Relaxed structures from a DFT study of Al on N's site in a stack of monoclinic HfO2(010) between TiN(001) electrodes with 7.5 more O per nm²

They can include metastable forms and reference structures, such as a clean host or a free molecule. Learned potentials proposed many of the starting structures, and made any amorphous part.

A periodic cell (AlHf56N59O128Ti60), relaxed in r2SCAN:
304
Lattice="10.59 0 0 3.6134 10.0883 0 0.1705 -0.6816 30.7804" pbc="T T T"
Ti 12.045 4.258 0.047
Ti 3.754 6.002 0.003
Ti 3.136 1.713 0.145
N 8.175 7.237 0.143
Ti 12.604 8.506 0.058
N 9.946 4.84 0.213
N 5.816 5.505 0.233
N 9.432 0.398 0.346
N 1.101 2.166 0.323
N 7.406 3.105 0.342
N 3.459 3.86 0.313
N 12.297 6.387 0.253
N 4.122 7.981 0.342
N 10.582 8.914 0.267
N 6.44 9.713 0.342
N 5.156 1.411 0.351
Ti 8.177 7.23 2.097
Ti 7.553 3.025 2.23
Ti 9.88 4.727 2.151
Ti 9.309 0.526 2.287
N 7.247 0.929 2.262
Ti 5.202 1.344 2.313
N 3.125 1.754 2.345
Ti 1.027 2.187 2.332
N 11.949 4.292 2.272
N 7.868 5.155 2.296
Ti 5.834 5.557 2.262
N 3.753 5.959 2.316
Ti 12.255 6.375 2.306
N 12.601 8.481 2.317
Ti 10.52 8.912 2.265
Ti 6.451 9.694 2.32
N 0.778 0.055 2.362
N 9.588 2.622 2.401
N 5.488 3.453 2.385
Ti 3.458 3.865 2.365
N 10.214 6.81 2.361
N 6.148 7.62 2.37
Ti 4.102 8.055 2.362
N 8.492 9.31 2.354
Ti 11.934 4.312 4.44
Ti 10.192 6.801 4.449
N 4.064 8.06 4.448
Ti 12.579 8.463 4.428
N 10.54 8.896 4.44
Ti 8.505 9.295 4.446
Ti 0.739 0.087 4.497
N 9.288 0.5 4.45
Ti 7.245 0.927 4.524
N 5.181 1.331 4.462
Ti 3.115 1.753 4.501
N 1.05 2.195 4.452
Ti 9.592 2.641 4.485
N 7.534 3.04 4.471
Ti 5.488 3.459 4.492
N 3.419 3.869 4.451
N 9.895 4.712 4.463
Ti 7.861 5.113 4.462
N 5.814 5.531 4.451
Ti 3.749 5.958 4.488
N 12.264 6.395 4.456
N 8.178 7.209 4.457
Ti 6.156 7.621 4.52
N 6.436 9.735 4.456
N 3.104 1.779 6.529
Ti 3.401 3.948 6.533
N 7.853 5.112 6.543
Ti 4.024 8.03 6.539
N 12.591 8.474 6.516
Ti 10.532 8.885 6.549
N 8.505 9.298 6.524
N 0.751 0.079 6.556
Ti 9.236 0.491 6.585
Ti 5.207 1.295 6.599
Ti 0.98 2.255 6.552
N 9.556 2.619 6.641
Ti 7.543 3.021 6.609
N 5.47 3.435 6.642
N 11.927 4.321 6.639
Ti 5.836 5.52 6.606
N 3.738 5.977 6.636
Ti 12.231 6.419 6.642
N 10.218 6.803 6.607
Ti 6.514 9.679 6.582
N 7.218 0.91 6.654
Ti 9.871 4.728 6.695
Ti 8.204 7.21 6.657
N 6.129 7.628 6.657
Ti 3.101 1.926 8.492
Ti 0.665 -0.029 8.563
N 9.272 0.389 8.639
N 3.331 3.933 8.623
N 4.032 8.056 8.649
O 10.763 8.852 8.56
N 6.438 9.77 8.569
N 5.13 1.327 8.722
N 0.995 2.286 8.686
N 7.459 3.042 8.713
N 9.888 4.659 8.706
N 5.786 5.52 8.704
N 12.28 6.39 8.696
N 8.11 7.016 8.651
Ti 6.17 7.662 8.723
Ti 7.265 0.875 8.772
Ti 3.759 5.956 8.795
Al 11.891 4.464 8.887
Ti 5.427 3.437 8.956
Ti 9.373 2.781 9.163
Ti 9.946 7.193 9.31
Ti 12.684 8.402 9.321
Ti 7.778 5.105 9.443
Ti 4.284 0.005 9.922
O 1.073 0.2 10.359
O 9.059 8.669 10.357
O 3.052 1.685 10.46
Ti 1.163 2.071 10.576
O 11.736 4.1 10.72
O 7.502 0.784 10.762
O 5.071 3.312 10.84
O 11.397 7.806 10.811
O 9.974 1.931 10.897
O 8.577 3.75 10.869
O 3.7 5.967 10.89
O 9.195 6.269 10.896
O 6.327 8.183 10.87
O 6.784 5.558 11.052
O 13.666 8.593 11.052
O 4.822 0.455 11.672
Hf 10.184 4.777 11.869
Hf 10.273 9.376 11.906
Hf 5.083 4.957 11.982
Hf 4.921 9.193 11.957
Hf 7.584 7.073 12.202
Hf 12.992 7.073 12.208
Hf 8.403 2.004 12.273
Hf 3.66 2.002 12.388
O 1.682 1.014 12.653
O 11.407 5.978 12.968
O 6.953 0.831 13.241
O 9.988 3.356 13.311
O 6.198 6.068 13.329
O 9.042 8.318 13.293
O 2.226 3.236 13.44
O 4.798 3.42 13.428
O 3.753 8.257 13.423
O 11.715 8.465 13.386
O 9.615 0.868 13.531
O 7.4 3.27 13.532
O 3.575 5.775 13.499
O 8.835 5.767 13.451
O 6.397 8.548 13.472
O 4.145 1.029 14.042
Hf 11.295 2.016 14.292
Hf 10.351 7.061 14.421
Hf 5.98 2.01 14.567
Hf 5.033 7.082 14.613
Hf 13.016 9.37 14.84
Hf 3.292 4.211 14.911
Hf 8.584 4.245 14.897
Hf 7.728 9.31 14.945
O 0.655 0.262 15.408
O 10.286 5.346 15.545
O 5.867 0.24 15.632
O 4.922 5.374 15.697
O 1.845 2.876 15.93
O 9.805 2.866 15.949
O 11.597 7.941 15.904
O 7.149 2.896 16.039
O 6.302 7.941 16
O 8.953 7.876 15.966
O 3.622 7.983 16.028
O 4.512 2.899 16.058
O 8.536 0.309 16.343
O 2.305 5.366 16.275
O 7.621 5.363 16.309
O 3.219 0.255 16.454
Hf 11.209 4.26 17.009
Hf 5.918 4.287 17.101
Hf 10.403 9.296 17.068
Hf 5.06 9.36 17.065
Hf 3.212 2.021 17.503
Hf 8.526 2.023 17.495
Hf 12.952 7.047 17.478
Hf 7.677 7.057 17.497
O 1.431 0.994 18.121
O 11.232 5.991 18.148
O 6.798 0.947 18.17
O 5.977 5.999 18.215
O 9.926 3.399 18.493
O 3.799 8.449 18.539
O 9.095 8.438 18.51
O 1.986 3.414 18.589
O 4.641 3.405 18.554
O 7.287 3.4 18.624
O 11.754 8.43 18.596
O 6.437 8.457 18.605
O 3.298 5.991 18.931
O 4.104 0.968 18.992
O 9.408 0.952 18.98
O 8.596 5.988 18.95
Hf 11.126 2.019 19.648
Hf 10.31 7.043 19.64
Hf 5.008 7.069 19.648
Hf 5.853 1.998 19.652
Hf 3.248 4.279 20.085
Hf 8.534 4.276 20.095
Hf 7.705 9.317 20.088
Hf 13.01 9.315 20.092
O 0.542 0.279 20.741
O 5.826 0.273 20.756
O 10.258 5.335 20.772
O 4.946 5.354 20.79
O 1.81 2.883 21.113
O 7.098 2.88 21.131
O 6.273 7.922 21.118
O 11.57 7.916 21.118
O 4.457 2.883 21.186
O 9.748 2.872 21.159
O 3.631 7.937 21.22
O 8.925 7.924 21.184
O 2.3 5.339 21.53
O 7.582 5.339 21.526
O 3.166 0.274 21.561
O 8.464 0.272 21.562
Hf 5.877 4.272 22.237
Hf 11.179 4.259 22.228
Hf 5.052 9.308 22.261
Hf 10.349 9.302 22.254
Hf 3.174 2.001 22.661
Hf 8.465 1.989 22.673
Hf 7.649 7.071 22.666
Hf 12.948 7.054 22.684
O 1.438 0.939 23.361
O 6.736 0.928 23.383
O 11.282 5.931 23.435
O 5.984 5.949 23.462
O 4.59 3.399 23.69
O 9.88 3.389 23.655
O 6.438 8.447 23.735
O 9.083 8.436 23.726
O 1.93 3.367 23.758
O 7.215 3.361 23.754
O 3.791 8.44 23.78
O 11.728 8.425 23.769
O 8.668 5.964 24.011
O 9.363 0.927 24.145
O 4.084 0.953 24.135
O 3.355 5.973 24.062
Hf 5.767 2.001 24.845
Hf 11.061 1.997 24.827
Hf 10.304 7.034 24.825
Hf 5.01 7.063 24.863
Hf 3.141 4.281 25.187
Hf 8.406 4.316 25.169
Hf 7.632 9.344 25.306
Hf 12.954 9.307 25.335
O 10.944 0.366 26.049
O 5.664 0.346 26.1
O 9.598 2.981 26.203
O 9.878 5.527 26.245
O 6.239 8.034 26.231
O 1.685 2.843 26.333
O 6.946 2.922 26.312
O 4.362 3.034 26.29
O 4.574 5.575 26.272
O 11.593 7.891 26.278
O 8.91 7.979 26.297
O 12.52 5.288 26.404
O 7.238 5.38 26.389
O 3.636 8.019 26.471
O 2.977 0.431 26.641
O 8.226 0.308 26.687
Hf 10.329 9.14 27.355
Hf 5.1 9.332 27.385
Hf 11.01 4.19 27.523
Hf 5.744 4.409 27.579
Hf 8.336 2.117 27.656
Hf 2.772 6.559 27.734
Hf 8.268 6.574 27.74
Hf 3.174 2.175 27.798
O 10.038 2.646 28.604
O 11.619 5.753 28.628
O 6.567 5.934 28.708
O 9.895 7.529 28.75
O 4.896 2.852 28.758
O 9.208 5.09 28.832
O 0.501 0.248 28.936
O 1.898 3.33 28.914
O 7.277 3.449 28.86
O 3.967 5.397 28.89
O 7.59 8.176 28.889
O 5.145 8.141 29.038
O 6.236 -0.132 29.112
O 12.868 7.985 29.052
O 3.139 0.757 29.161
O 8.429 0.859 29.233
Ti 10.166 1.381 30.013
Ti 10.494 6.127 30.135
Ti 8.8 8.633 30.215
Ti 6.32 7.075 30.253
Ti 8.12 4.388 30.387
Ti 5.619 2.852 30.543
Ti 4.666 9.244 30.564
Ti 7.37 0.331 30.689

A periodic cell (AlHf56N59O128Ti60), relaxed in r2SCAN:
304
Lattice="10.59 0 0 3.6134 10.0883 0 0.1705 -0.6816 30.7804" pbc="T T T"
Ti 1.575 4.276 0.033
Ti 3.892 6.011 0.033
Ti 12.753 8.523 0.024
Ti 3.285 1.761 0.138
N 8.301 7.269 0.148
N 10.098 4.85 0.196
N 5.955 5.513 0.229
N 12.434 6.419 0.239
N 10.713 8.94 0.248
N 9.576 0.416 0.326
N 1.234 2.193 0.303
N 7.585 3.125 0.319
N 3.597 3.887 0.289
N 4.259 8.016 0.326
N 6.586 9.742 0.341
N 5.31 1.465 0.35
Ti 10.026 4.762 2.124
Ti 8.324 7.263 2.095
Ti 7.705 3.051 2.215
N 12.103 4.327 2.242
N 0.929 0.09 2.343
Ti 9.46 0.546 2.271
N 7.397 0.958 2.252
Ti 5.347 1.377 2.304
N 3.278 1.782 2.338
Ti 1.181 2.21 2.316
Ti 3.622 3.902 2.337
N 8.021 5.181 2.266
Ti 5.983 5.582 2.26
N 3.902 5.992 2.285
Ti 12.406 6.421 2.281
N 10.361 6.843 2.333
Ti 4.252 8.087 2.338
N 12.752 8.513 2.305
Ti 10.664 8.947 2.259
N 8.64 9.347 2.343
Ti 6.603 9.72 2.311
N 9.739 2.653 2.363
N 5.642 3.481 2.38
N 6.292 7.655 2.359
N 9.447 0.544 4.438
N 1.212 2.231 4.422
Ti 9.752 2.674 4.437
N 3.583 3.905 4.426
Ti 12.084 4.348 4.385
N 10.056 4.749 4.426
Ti 8.027 5.16 4.449
N 5.974 5.567 4.441
N 12.423 6.438 4.436
Ti 10.364 6.84 4.428
N 8.326 7.244 4.447
Ti 12.738 8.52 4.421
N 10.697 8.934 4.421
Ti 0.896 0.124 4.469
Ti 7.392 0.956 4.498
N 5.344 1.367 4.459
Ti 3.283 1.803 4.485
N 7.698 3.075 4.453
Ti 5.664 3.498 4.481
Ti 3.904 5.992 4.452
Ti 6.292 7.659 4.503
N 4.216 8.104 4.453
Ti 8.654 9.312 4.455
N 6.585 9.771 4.457
N 3.283 1.808 6.516
Ti 1.151 2.315 6.504
Ti 3.543 3.983 6.515
N 12.106 4.364 6.488
N 8.032 5.146 6.532
N 12.746 8.546 6.524
Ti 10.69 8.927 6.511
N 0.904 0.134 6.567
Ti 9.42 0.552 6.599
N 7.391 0.975 6.639
Ti 5.376 1.306 6.583
N 9.748 2.684 6.573
Ti 7.741 3.096 6.597
N 5.653 3.464 6.593
Ti 5.973 5.58 6.585
N 3.896 6.015 6.621
Ti 12.411 6.433 6.626
N 10.378 6.838 6.55
Ti 8.346 7.232 6.618
N 6.262 7.671 6.636
Ti 4.169 8.114 6.577
N 8.646 9.337 6.553
Ti 6.621 9.721 6.568
Ti 10.095 4.766 6.743
Ti 3.287 1.917 8.451
O 10.894 9.061 8.515
N 9.434 0.616 8.643
N 1.235 2.252 8.556
N 3.585 3.931 8.579
N 12.533 6.576 8.64
N 8.142 7.027 8.623
N 4.192 8.133 8.627
N 6.513 9.861 8.643
N 7.711 3.072 8.665
N 10.102 4.66 8.736
N 5.943 5.537 8.68
Ti 0.854 0.24 8.778
Ti 7.422 1.016 8.803
N 5.271 1.351 8.756
Ti 3.912 5.862 8.827
Ti 6.214 7.665 8.811
Ti 5.658 3.426 8.914
Ti 9.765 2.779 9.263
Ti 9.534 8.028 9.348
Ti 12.89 8.423 9.259
Ti 7.963 5.089 9.447
Al 11.038 6.093 9.684
Ti 4.316 -0.046 9.894
Ti 1.86 3.608 9.852
O 0.815 0.369 10.534
O 3.075 2.617 10.668
O 5.694 3.24 10.71
O 11.323 7.783 10.661
O 7.632 0.636 10.805
O 9.425 6.093 10.8
O 6.184 7.837 10.78
O 10.964 2.986 10.854
O 8.685 3.429 10.924
O 11.99 5.23 10.93
O 3.95 5.759 10.871
O 13.695 8.33 11.001
O 8.847 8.7 11.039
O 7.041 5.43 11.085
O 3.273 0.169 11.435
Hf 4.989 9.154 11.88
Hf 10.243 4.598 12.024
Hf 5.262 4.693 11.981
Hf 13.009 6.769 12.145
Hf 10.51 9.193 12.075
Hf 7.635 7.038 12.197
Hf 8.187 2.009 12.34
Hf 2.98 1.825 12.533
O 1.385 0.736 13.146
O 6.638 0.817 13.099
O 11.384 5.848 13.218
O 4.448 3.249 13.308
O 6.167 5.941 13.298
O 9.688 3.219 13.424
O 8.783 5.677 13.432
O 3.789 8.216 13.401
O 11.773 8.278 13.374
O 6.455 8.359 13.434
O 1.8 3.232 13.527
O 7.086 3.279 13.476
O 3.5 5.687 13.494
O 9.118 8.254 13.458
O 9.295 0.78 13.602
O 4.043 0.853 13.926
Hf 10.982 1.928 14.455
Hf 5.698 1.96 14.512
Hf 10.29 6.924 14.521
Hf 4.986 6.99 14.543
Hf 3.088 4.174 14.9
Hf 8.367 4.186 14.916
Hf 12.942 9.23 14.883
Hf 7.648 9.206 14.95
O 0.379 0.215 15.605
O 5.728 0.211 15.636
O 4.768 5.274 15.661
O 10.047 5.252 15.653
O 11.499 7.877 15.929
O 1.656 2.798 16.003
O 4.306 2.826 16.002
O 6.959 2.833 15.995
O 9.591 2.805 16.001
O 3.539 7.844 16.032
O 6.19 7.877 15.987
O 8.85 7.816 16.058
O 8.366 0.219 16.346
O 2.127 5.309 16.267
O 7.431 5.324 16.296
O 3.065 0.2 16.411
Hf 5.755 4.225 17.08
Hf 11.051 4.191 17.068
Hf 10.267 9.243 17.071
Hf 4.947 9.262 17.081
Hf 3.059 1.938 17.502
Hf 8.361 1.93 17.503
Hf 7.548 6.993 17.523
Hf 12.842 6.979 17.498
O 1.342 0.891 18.183
O 6.655 0.878 18.187
O 5.839 5.927 18.218
O 11.128 5.924 18.187
O 4.497 3.331 18.529
O 9.789 3.325 18.526
O 1.848 3.344 18.615
O 7.148 3.337 18.615
O 3.678 8.377 18.553
O 6.325 8.38 18.616
O 8.976 8.384 18.557
O 11.635 8.367 18.599
O 3.191 5.914 18.93
O 8.486 5.915 18.943
O 3.991 0.896 18.985
O 9.29 0.882 18.972
Hf 5.719 1.949 19.655
Hf 11.008 1.95 19.661
Hf 4.894 7.002 19.663
Hf 10.194 6.993 19.654
Hf 3.127 4.21 20.089
Hf 8.416 4.208 20.092
Hf 7.598 9.258 20.093
Hf 12.891 9.253 20.096
O 0.411 0.224 20.766
O 5.704 0.232 20.774
O 4.829 5.293 20.799
O 10.132 5.282 20.787
O 1.696 2.825 21.127
O 6.985 2.831 21.131
O 6.166 7.868 21.124
O 11.462 7.867 21.12
O 4.345 2.827 21.18
O 9.635 2.818 21.171
O 3.525 7.876 21.22
O 8.821 7.874 21.2
O 2.186 5.29 21.52
O 7.475 5.293 21.523
O 3.054 0.227 21.56
O 8.346 0.229 21.555
Hf 5.781 4.227 22.237
Hf 11.074 4.213 22.226
Hf 4.952 9.262 22.259
Hf 10.245 9.265 22.256
Hf 3.08 1.944 22.667
Hf 8.365 1.943 22.676
Hf 7.556 7.018 22.674
Hf 12.851 6.999 22.682
O 1.354 0.888 23.376
O 6.645 0.886 23.398
O 11.199 5.882 23.443
O 5.902 5.898 23.471
O 4.505 3.353 23.683
O 9.792 3.351 23.664
O 6.35 8.403 23.731
O 8.991 8.401 23.735
O 1.846 3.326 23.754
O 7.132 3.325 23.762
O 3.697 8.403 23.776
O 11.64 8.385 23.751
O 3.284 5.928 24.048
O 8.591 5.923 24.016
O 4.003 0.916 24.144
O 9.283 0.892 24.132
Hf 10.985 1.971 24.828
Hf 4.931 7.038 24.85
Hf 10.227 7.007 24.819
Hf 5.693 1.978 24.862
Hf 3.068 4.233 25.169
Hf 8.338 4.271 25.173
Hf 7.553 9.305 25.308
Hf 12.869 9.275 25.316
O 10.838 0.348 26.048
O 5.568 0.33 26.116
O 9.55 2.959 26.212
O 11.512 7.891 26.247
O 6.155 8.012 26.214
O 1.635 2.816 26.323
O 6.907 2.895 26.324
O 4.311 3.014 26.27
O 9.832 5.502 26.258
O 4.509 5.557 26.282
O 8.845 7.949 26.294
O 12.476 5.273 26.386
O 7.209 5.366 26.404
O 3.563 7.982 26.444
O 8.155 0.3 26.677
O 2.888 0.394 26.656
Hf 10.269 9.132 27.334
Hf 4.998 9.305 27.355
Hf 10.994 4.179 27.522
Hf 5.714 4.441 27.6
Hf 8.315 2.092 27.669
Hf 2.808 6.481 27.723
Hf 8.302 6.531 27.746
Hf 3.174 2.137 27.784
O 10.031 2.651 28.599
O 11.665 5.727 28.635
O 4.931 2.838 28.707
O 6.6 5.954 28.712
O 9.958 7.515 28.743
O 9.246 5.07 28.849
O 0.621 0.335 28.935
O 1.935 3.317 28.895
O 7.261 3.433 28.903
O 4.049 5.379 28.883
O 7.679 8.162 28.898
O 13.001 7.959 29.024
O 5.253 8.212 29.043
O 6.318 -0.129 29.109
O 3.32 0.765 29.179
O 8.533 0.816 29.221
Ti 10.238 1.442 30.039
Ti 10.583 6.153 30.143
Ti 6.424 7.117 30.249
Ti 8.889 8.635 30.221
Ti 8.204 4.377 30.419
Ti 5.772 2.861 30.458
Ti 4.806 9.327 30.553
Ti 7.485 0.312 30.679

A periodic cell (AlHf56N59O128Ti60), relaxed in r2SCAN:
304
Lattice="10.59 0 0 3.6134 10.0883 0 0.1705 -0.6816 30.7804" pbc="T T T"
Ti 12.064 4.259 0.046
Ti 3.77 5.995 0.006
Ti 3.165 1.72 0.147
N 8.19 7.234 0.144
Ti 12.628 8.502 0.058
N 9.964 4.848 0.221
N 5.836 5.502 0.232
N 1.114 2.167 0.327
N 7.433 3.101 0.347
N 3.48 3.858 0.309
N 12.316 6.383 0.253
N 4.142 7.98 0.341
N 10.599 8.913 0.267
N 6.461 9.709 0.343
N 9.454 0.393 0.35
N 5.178 1.413 0.352
Ti 8.197 7.231 2.096
Ti 7.576 3.02 2.228
Ti 9.903 4.718 2.157
Ti 9.326 0.53 2.293
N 7.269 0.926 2.267
Ti 5.226 1.344 2.321
N 3.141 1.753 2.349
Ti 1.043 2.191 2.322
N 11.969 4.287 2.276
N 7.888 5.152 2.3
Ti 5.854 5.548 2.257
N 3.776 5.954 2.313
Ti 12.275 6.372 2.308
N 12.62 8.478 2.317
Ti 10.54 8.908 2.263
Ti 6.469 9.693 2.319
N 0.799 0.053 2.366
N 9.611 2.618 2.419
N 5.51 3.451 2.388
Ti 3.477 3.865 2.366
N 10.232 6.811 2.364
N 6.169 7.615 2.374
Ti 4.122 8.047 2.361
N 8.513 9.304 2.353
N 1.076 2.188 4.45
Ti 11.956 4.315 4.444
N 5.834 5.527 4.45
Ti 10.212 6.791 4.449
N 4.085 8.056 4.448
Ti 12.605 8.459 4.425
N 10.559 8.894 4.447
Ti 8.522 9.298 4.447
Ti 0.767 0.075 4.493
N 9.31 0.49 4.45
Ti 7.253 0.927 4.521
N 5.202 1.327 4.464
Ti 3.15 1.74 4.498
Ti 9.602 2.636 4.539
N 7.553 3.036 4.471
Ti 5.517 3.447 4.494
N 3.441 3.864 4.453
N 9.917 4.715 4.474
Ti 7.885 5.111 4.459
Ti 3.765 5.958 4.478
N 12.284 6.392 4.457
N 8.198 7.207 4.46
Ti 6.173 7.62 4.516
N 6.457 9.73 4.457
N 3.129 1.772 6.533
Ti 3.433 3.942 6.538
N 7.872 5.116 6.528
Ti 4.054 8.019 6.54
N 12.612 8.468 6.514
N 8.52 9.293 6.53
N 0.766 0.07 6.558
Ti 9.247 0.447 6.581
Ti 5.222 1.279 6.599
Ti 1.029 2.248 6.553
N 9.575 2.618 6.647
Ti 7.538 3.039 6.615
N 5.487 3.428 6.643
N 11.947 4.321 6.648
Ti 5.857 5.514 6.617
N 3.76 5.97 6.626
Ti 12.258 6.423 6.636
N 10.235 6.808 6.616
Ti 10.543 8.876 6.566
Ti 6.529 9.677 6.58
N 7.234 0.909 6.665
Ti 9.884 4.756 6.693
Ti 8.221 7.209 6.669
N 6.151 7.619 6.67
Ti 3.144 1.893 8.51
Ti 0.708 -0.041 8.575
N 9.29 0.393 8.621
N 1.051 2.26 8.633
N 3.356 3.922 8.613
O 10.784 8.845 8.553
N 6.405 9.781 8.57
N 5.14 1.307 8.738
Ti 9.524 2.618 8.704
N 5.79 5.491 8.651
N 12.32 6.409 8.677
N 8.122 7.03 8.661
Ti 6.2 7.635 8.733
N 4.065 8.046 8.661
Ti 7.243 0.919 8.816
N 7.507 3.034 8.77
N 9.902 4.653 8.77
Ti 3.785 5.943 8.805
Ti 5.463 3.422 8.944
Al 11.921 4.512 8.877
Ti 9.925 7.192 9.317
Ti 12.688 8.392 9.317
Ti 7.844 5.001 9.583
Ti 4.22 -0.085 10.027
O 0.865 0.304 10.414
O 9.112 8.703 10.35
O 3.009 1.668 10.484
Ti 1.121 2.149 10.519
O 11.858 4.149 10.691
O 7.552 0.794 10.769
O 9.908 2.375 10.823
O 5.107 3.344 10.821
O 11.409 7.81 10.789
O 6.609 5.881 10.938
O 3.683 5.955 10.866
O 9.185 6.283 10.914
O 6.469 8.488 10.884
O 13.678 8.547 11.039
O 8.227 3.988 11.22
O 4.861 0.51 11.665
Hf 10.153 4.666 11.737
Hf 10.3 9.394 11.922
Hf 5.08 4.981 11.957
Hf 4.896 9.242 11.963
Hf 12.959 7.045 12.196
Hf 8.363 2.086 12.264
Hf 7.578 7.068 12.272
Hf 3.625 2.011 12.405
O 1.671 1.014 12.694
O 11.325 5.957 12.888
O 6.954 0.846 13.247
O 9.963 3.392 13.325
O 6.189 6.023 13.349
O 9.047 8.363 13.294
O 2.2 3.246 13.445
O 4.778 3.42 13.419
O 3.749 8.258 13.412
O 11.719 8.447 13.367
O 9.613 0.882 13.483
O 3.554 5.772 13.483
O 8.777 5.827 13.517
O 6.379 8.51 13.487
O 7.371 3.254 13.616
O 4.127 1.016 14.033
Hf 11.262 2.037 14.294
Hf 10.341 7.037 14.387
Hf 5.957 2.011 14.583
Hf 5.018 7.08 14.608
Hf 13.004 9.387 14.82
Hf 3.277 4.213 14.91
Hf 8.568 4.266 14.912
Hf 7.718 9.306 14.955
O 0.622 0.276 15.41
O 10.287 5.349 15.546
O 5.842 0.244 15.644
O 4.902 5.376 15.703
O 1.829 2.88 15.934
O 11.584 7.944 15.889
O 9.786 2.871 15.955
O 6.282 7.939 16.007
O 8.938 7.877 15.972
O 3.606 7.989 16.016
O 4.489 2.899 16.056
O 7.119 2.893 16.078
O 8.514 0.316 16.327
O 2.292 5.368 16.273
O 7.605 5.364 16.332
O 3.196 0.258 16.45
Hf 11.194 4.26 17.012
Hf 5.897 4.291 17.108
Hf 10.391 9.285 17.059
Hf 5.039 9.362 17.057
Hf 3.192 2.02 17.503
Hf 8.504 2.023 17.495
Hf 7.661 7.062 17.502
Hf 12.937 7.051 17.467
O 1.415 0.994 18.123
O 11.218 5.993 18.148
O 6.788 0.936 18.178
O 5.963 6.001 18.225
O 9.909 3.4 18.497
O 3.782 8.449 18.533
O 9.081 8.438 18.514
O 1.969 3.414 18.592
O 4.622 3.402 18.556
O 7.267 3.398 18.639
O 11.74 8.429 18.592
O 6.419 8.462 18.608
O 3.282 5.993 18.928
O 9.394 0.95 18.979
O 4.09 0.965 18.99
O 8.581 5.99 18.957
Hf 5.84 1.993 19.649
Hf 11.109 2.018 19.645
Hf 10.296 7.041 19.637
Hf 4.99 7.071 19.646
Hf 3.233 4.28 20.082
Hf 8.519 4.275 20.095
Hf 7.69 9.315 20.086
Hf 12.993 9.315 20.087
O 0.526 0.278 20.741
O 5.808 0.273 20.761
O 10.244 5.334 20.774
O 4.928 5.355 20.792
O 1.794 2.881 21.114
O 7.081 2.875 21.139
O 6.258 7.919 21.12
O 11.554 7.915 21.117
O 4.441 2.883 21.186
O 9.732 2.871 21.163
O 3.614 7.937 21.219
O 8.909 7.923 21.187
O 2.283 5.337 21.531
O 7.567 5.336 21.53
O 3.149 0.273 21.56
O 8.447 0.27 21.561
Hf 5.861 4.27 22.234
Hf 11.164 4.256 22.226
Hf 5.037 9.307 22.256
Hf 10.333 9.3 22.252
Hf 3.159 1.998 22.657
Hf 8.447 1.987 22.671
Hf 7.634 7.068 22.664
Hf 12.932 7.052 22.68
O 1.423 0.935 23.362
O 6.721 0.924 23.387
O 11.269 5.927 23.437
O 5.971 5.945 23.463
O 4.576 3.397 23.69
O 9.866 3.387 23.659
O 6.423 8.445 23.734
O 9.068 8.434 23.728
O 1.915 3.363 23.758
O 7.199 3.358 23.759
O 3.775 8.439 23.778
O 11.713 8.422 23.768
O 8.655 5.961 24.014
O 9.348 0.925 24.146
O 4.069 0.952 24.137
O 3.341 5.971 24.06
Hf 5.754 1.999 24.845
Hf 11.048 1.993 24.825
Hf 10.291 7.031 24.822
Hf 4.996 7.062 24.855
Hf 3.128 4.276 25.18
Hf 8.396 4.31 25.167
Hf 7.62 9.339 25.302
Hf 12.939 9.304 25.33
O 10.928 0.362 26.047
O 5.649 0.344 26.102
O 9.585 2.978 26.21
O 6.227 8.028 26.226
O 1.672 2.836 26.334
O 6.934 2.918 26.321
O 4.349 3.034 26.287
O 9.867 5.525 26.251
O 4.559 5.576 26.276
O 11.579 7.892 26.275
O 8.897 7.975 26.298
O 12.509 5.283 26.402
O 7.23 5.375 26.39
O 3.622 8.014 26.468
O 2.963 0.422 26.646
O 8.214 0.307 26.69
Hf 10.317 9.138 27.35
Hf 5.084 9.322 27.374
Hf 11.003 4.184 27.521
Hf 5.733 4.412 27.575
Hf 8.326 2.112 27.662
Hf 2.775 6.545 27.729
Hf 8.271 6.563 27.737
Hf 3.168 2.167 27.793
O 10.029 2.644 28.611
O 11.622 5.745 28.63
O 4.896 2.847 28.745
O 6.568 5.933 28.705
O 9.208 5.081 28.835
O 9.9 7.522 28.75
O 0.52 0.255 28.936
O 1.897 3.323 28.915
O 7.261 3.438 28.882
O 3.975 5.391 28.889
O 7.6 8.168 28.89
O 5.159 8.147 29.039
O 6.244 -0.137 29.113
O 12.887 7.974 29.053
O 3.164 0.761 29.171
O 8.44 0.848 29.237
Ti 10.177 1.375 30.012
Ti 10.507 6.128 30.135
Ti 6.334 7.069 30.249
Ti 8.808 8.628 30.215
Ti 8.137 4.383 30.397
Ti 5.649 2.852 30.518
Ti 4.69 9.244 30.564
Ti 7.381 0.32 30.692
